Relaxed surfaces of TaS3 (P21/m)

Miller indices refer to the conventional cell with roughly a = 9.5 Å, b = 3.3 Å, c = 14.7 Å, beta = 107.5°. A slab's termination, or an adsorbate's site, needn't be the most stable one. Unless it was free, the lattice is the bulk crystal's, which may come from another functional.

A (10-1) slab (18 S and 6 Ta atoms), relaxed in r2SCAN:
24
Lattice="3.3494 0 0 0 14.9351 0 0 0 22.2355" pbc="T T F"
S 2.512 13.583 7.416
S 0.837 5.429 8.163
S 0.837 8.185 8.164
S 0.837 10.998 8.266
S 0.837 3.323 8.39
S 2.512 0.227 8.756
Ta 0.837 13.347 9.286
Ta 2.512 9.495 9.409
Ta 2.512 4.532 9.823
S 2.512 7.005 10.572
S 2.512 12.09 10.627
S 2.512 2.207 10.94
S 0.837 9.471 11.296
S 0.837 14.523 11.609
S 0.837 4.674 11.663
Ta 0.837 7.146 12.412
Ta 0.837 2.183 12.827
Ta 2.512 13.266 12.95
S 0.837 11.451 13.48
S 2.512 8.355 13.845
S 2.512 0.68 13.97
S 2.512 3.493 14.071
S 2.512 6.25 14.073
S 0.837 13.03 14.82

A (10-1) slab with H added as an adsorbate (1 H, 36 S and 12 Ta atoms), relaxed in r2SCAN with the first 24 atoms held:
49
Lattice="6.6987 0 0 0 14.9351 0 0 0 22.2355" pbc="T T F"
S 2.512 13.583 6.166
S 5.861 13.583 6.166
S 0.837 5.429 6.913
S 4.187 5.429 6.913
S 0.837 8.185 6.914
S 4.187 8.185 6.914
S 0.837 10.998 7.016
S 4.187 10.998 7.016
S 0.837 3.323 7.14
S 4.187 3.323 7.14
S 2.512 0.227 7.506
S 5.861 0.227 7.506
Ta 0.837 13.347 8.036
Ta 4.187 13.347 8.036
Ta 2.512 9.495 8.159
Ta 5.861 9.495 8.159
Ta 2.512 4.532 8.573
Ta 5.861 4.532 8.573
S 2.512 7.005 9.322
S 5.861 7.005 9.322
S 2.512 12.09 9.377
S 5.861 12.09 9.377
S 2.512 2.207 9.69
S 5.861 2.207 9.69
S 0.832 9.477 10.043
S 4.192 9.477 10.043
S 0.839 4.681 10.43
S 4.185 4.681 10.43
S 0.832 14.515 10.364
S 4.192 14.515 10.364
Ta 0.835 7.175 11.16
Ta 4.189 7.175 11.16
Ta 0.787 2.117 11.54
Ta 4.237 2.117 11.54
Ta 5.861 13.232 11.703
Ta 2.512 13.257 11.708
S 0.844 11.429 12.214
S 4.18 11.429 12.214
S 2.512 8.439 12.564
S 5.861 8.369 12.621
S 5.861 0.615 12.733
S 2.512 0.677 12.72
S 5.861 3.419 12.848
S 2.512 3.557 12.817
S 5.861 6.287 12.831
S 2.512 6.409 12.901
S 0.839 12.988 13.577
S 4.185 12.988 13.577
H 2.512 2.944 14.016

A (10-1) slab with H added as an adsorbate (1 H, 36 S and 12 Ta atoms), relaxed in r2SCAN with the first 24 atoms held:
49
Lattice="6.6987 0 0 0 14.9351 0 0 0 22.2355" pbc="T T F"
S 2.512 13.583 6.166
S 5.861 13.583 6.166
S 0.837 5.429 6.913
S 4.187 5.429 6.913
S 0.837 8.185 6.914
S 4.187 8.185 6.914
S 0.837 10.998 7.016
S 4.187 10.998 7.016
S 0.837 3.323 7.14
S 4.187 3.323 7.14
S 2.512 0.227 7.506
S 5.861 0.227 7.506
Ta 0.837 13.347 8.036
Ta 4.187 13.347 8.036
Ta 2.512 9.495 8.159
Ta 5.861 9.495 8.159
Ta 2.512 4.532 8.573
Ta 5.861 4.532 8.573
S 2.512 7.005 9.322
S 5.861 7.005 9.322
S 2.512 12.09 9.377
S 5.861 12.09 9.377
S 2.512 2.207 9.69
S 5.861 2.207 9.69
S 0.828 9.482 10.039
S 4.196 9.482 10.039
S 0.844 4.68 10.437
S 4.18 4.68 10.437
S 0.834 14.511 10.363
S 4.19 14.511 10.363
Ta 0.836 7.189 11.158
Ta 4.188 7.189 11.158
Ta 0.792 2.112 11.545
Ta 4.232 2.112 11.545
Ta 2.512 13.246 11.704
Ta 5.861 13.231 11.7
S 0.84 11.427 12.211
S 4.184 11.427 12.211
H 2.512 4.551 12.417
S 2.512 8.511 12.519
S 5.861 8.373 12.633
S 5.861 0.614 12.726
S 2.512 0.656 12.723
S 5.861 3.428 12.822
S 5.861 6.29 12.823
S 2.512 3.325 12.981
S 2.512 6.531 12.975
S 0.839 12.981 13.577
S 4.185 12.981 13.577

A (10-1) slab with N added as an adsorbate (1 N, 36 S and 12 Ta atoms), relaxed in r2SCAN with the first 24 atoms held:
49
Lattice="6.6987 0 0 0 14.9351 0 0 0 22.2355" pbc="T T F"
S 2.512 13.583 6.166
S 5.861 13.583 6.166
S 0.837 5.429 6.913
S 4.187 5.429 6.913
S 0.837 8.185 6.914
S 4.187 8.185 6.914
S 0.837 10.998 7.016
S 4.187 10.998 7.016
S 0.837 3.323 7.14
S 4.187 3.323 7.14
S 2.512 0.227 7.506
S 5.861 0.227 7.506
Ta 0.837 13.347 8.036
Ta 4.187 13.347 8.036
Ta 2.512 9.495 8.159
Ta 5.861 9.495 8.159
Ta 2.512 4.532 8.573
Ta 5.861 4.532 8.573
S 2.512 7.005 9.322
S 5.861 7.005 9.322
S 2.512 12.09 9.377
S 5.861 12.09 9.377
S 2.512 2.207 9.69
S 5.861 2.207 9.69
S 0.834 9.479 10.045
S 4.185 9.47 10.047
S 0.836 14.494 10.344
S 4.176 14.487 10.325
S 0.831 4.732 10.376
S 4.177 4.697 10.437
Ta 0.825 7.166 11.144
Ta 4.198 7.155 11.162
Ta 0.941 2.097 11.594
Ta 2.519 13.257 11.706
Ta 5.841 13.273 11.694
Ta 4.135 2.382 11.764
S 4.186 11.431 12.192
S 0.827 11.456 12.213
N 2.277 3.249 12.415
S 2.498 8.341 12.609
S 5.847 8.35 12.599
S 5.834 0.692 12.715
S 2.524 0.612 12.774
S 6.102 3.505 12.815
S 5.89 6.199 12.786
S 2.518 6.291 12.817
S 0.825 13.039 13.556
S 4.189 12.996 13.562
S 3.306 3.469 13.697

A (10-1) slab with N added as an adsorbate (1 N, 36 S and 12 Ta atoms), relaxed in r2SCAN with the first 24 atoms held:
49
Lattice="6.6987 0 0 0 14.9351 0 0 0 22.2355" pbc="T T F"
S 2.512 13.583 6.166
S 5.861 13.583 6.166
S 0.837 5.429 6.913
S 4.187 5.429 6.913
S 0.837 8.185 6.914
S 4.187 8.185 6.914
S 0.837 10.998 7.016
S 4.187 10.998 7.016
S 0.837 3.323 7.14
S 4.187 3.323 7.14
S 2.512 0.227 7.506
S 5.861 0.227 7.506
Ta 0.837 13.347 8.036
Ta 4.187 13.347 8.036
Ta 2.512 9.495 8.159
Ta 5.861 9.495 8.159
Ta 2.512 4.532 8.573
Ta 5.861 4.532 8.573
S 2.512 7.005 9.322
S 5.861 7.005 9.322
S 2.512 12.09 9.377
S 5.861 12.09 9.377
S 2.512 2.207 9.69
S 5.861 2.207 9.69
S 4.201 9.442 10.002
S 0.841 9.477 10.051
S 0.837 4.68 10.412
S 4.186 4.678 10.413
S 0.857 14.47 10.423
S 4.19 14.549 10.357
Ta 4.189 7.149 11.161
Ta 0.838 7.153 11.165
Ta 0.83 2.206 11.558
Ta 4.174 2.21 11.569
Ta 5.79 13.263 11.745
Ta 2.619 13.223 11.817
S 4.201 11.332 12.172
S 0.828 11.504 12.258
S 2.518 8.37 12.584
S 5.862 8.363 12.589
S 2.502 0.727 12.707
S 5.85 0.719 12.717
S 2.499 3.506 12.823
S 5.857 3.511 12.821
S 5.861 6.242 12.811
S 2.512 6.256 12.814
N 3.426 12.05 13.524
S 0.807 13.105 13.558
S 4.31 13.501 13.709

A (10-1) slab (36 S and 12 Ta atoms), relaxed in r2SCAN with the first 24 atoms held:
48
Lattice="6.6987 0 0 0 14.9351 0 0 0 22.2355" pbc="T T F"
S 2.512 13.583 6.166
S 5.861 13.583 6.166
S 0.837 5.429 6.913
S 4.187 5.429 6.913
S 0.837 8.185 6.914
S 4.187 8.185 6.914
S 0.837 10.998 7.016
S 4.187 10.998 7.016
S 0.837 3.323 7.14
S 4.187 3.323 7.14
S 2.512 0.227 7.506
S 5.861 0.227 7.506
Ta 0.837 13.347 8.036
Ta 4.187 13.347 8.036
Ta 2.512 9.495 8.159
Ta 5.861 9.495 8.159
Ta 2.512 4.532 8.573
Ta 5.861 4.532 8.573
S 2.512 7.005 9.322
S 5.861 7.005 9.322
S 2.512 12.09 9.377
S 5.861 12.09 9.377
S 2.512 2.207 9.69
S 5.861 2.207 9.69
S 0.837 9.469 10.047
S 4.186 9.468 10.047
S 0.837 4.675 10.413
S 4.187 4.674 10.413
S 0.838 14.521 10.358
S 4.186 14.521 10.358
Ta 0.838 7.143 11.165
Ta 4.187 7.142 11.165
Ta 0.84 2.18 11.576
Ta 4.188 2.182 11.578
Ta 2.513 13.263 11.701
Ta 5.863 13.263 11.701
S 0.838 11.45 12.212
S 4.189 11.451 12.214
S 2.513 8.349 12.595
S 5.863 8.349 12.595
S 2.514 0.675 12.718
S 5.865 0.677 12.72
S 2.515 3.489 12.828
S 5.862 3.49 12.822
S 2.512 6.232 12.813
S 5.861 6.234 12.812
S 0.839 13.022 13.566
S 4.188 13.024 13.567
